Relaxed crystal structures

Na3InCl6 (P-31c), relaxed in HSE06:
{"group": "P-31c", "cell": {"a": 6.953, "c": 12.531}, "sites": [["Na", "2a", 0, 0, 0.25], ["Na", "4f", "1/3", "2/3", 0.5401], ["In", "2c", "1/3", "2/3", 0.25], ["Cl", "12i", 0.0482, 0.367, 0.13]]}

LiInF4 (Pbcn), relaxed in HSE06:
{"group": "Pbcn", "cell": {"a": 4.774, "b": 11.811, "c": 5.008}, "sites": [["Li", "4c", 0, 0.0534, 0.25], ["In", "4c", 0, 0.3307, 0.25], ["F", "8d", 0.2263, 0.1924, 0.0803], ["F", "8d", 0.2368, 0.0583, 0.5709]]}

Cs3In2Cl9 (R-3c), relaxed in HSE06:
{"group": "R-3c", "cell": {"a": 12.944, "c": 19.094}, "sites": [["Cs", "18e", 0.3399, 0, 0.25], ["In", "12c", 0, 0, 0.1555], ["Cl", "18e", 0.8499, 0, 0.25], ["Cl", "36f", 0.0023, 0.168, 0.4041]]}

InPO4·H2O (P-1), relaxed in HSE06:
{"group": "P-1", "cell": {"a": 5.503, "b": 5.52, "c": 6.607, "alpha": 96.88, "beta": 94.3, "gamma": 107.38}, "sites": [["In", "2i", 0.143, 0.2308, 0.2185], ["H", "2i", 0.4096, 0.8511, 0.2438], ["H", "2i", 0.4139, 0.87, 0.7857], ["P", "2i", 0.233, 0.3773, 0.7439], ["O", "2i", 0.1019, 0.272, 0.529], ["O", "2i", 0.1321, 0.1623, 0.8803], ["O", "2i", 0.1669, 0.618, 0.8311], ["O", "2i", 0.4223, 0.0333, 0.2562], ["O", "2i", 0.4741, 0.5614, 0.2405]]}
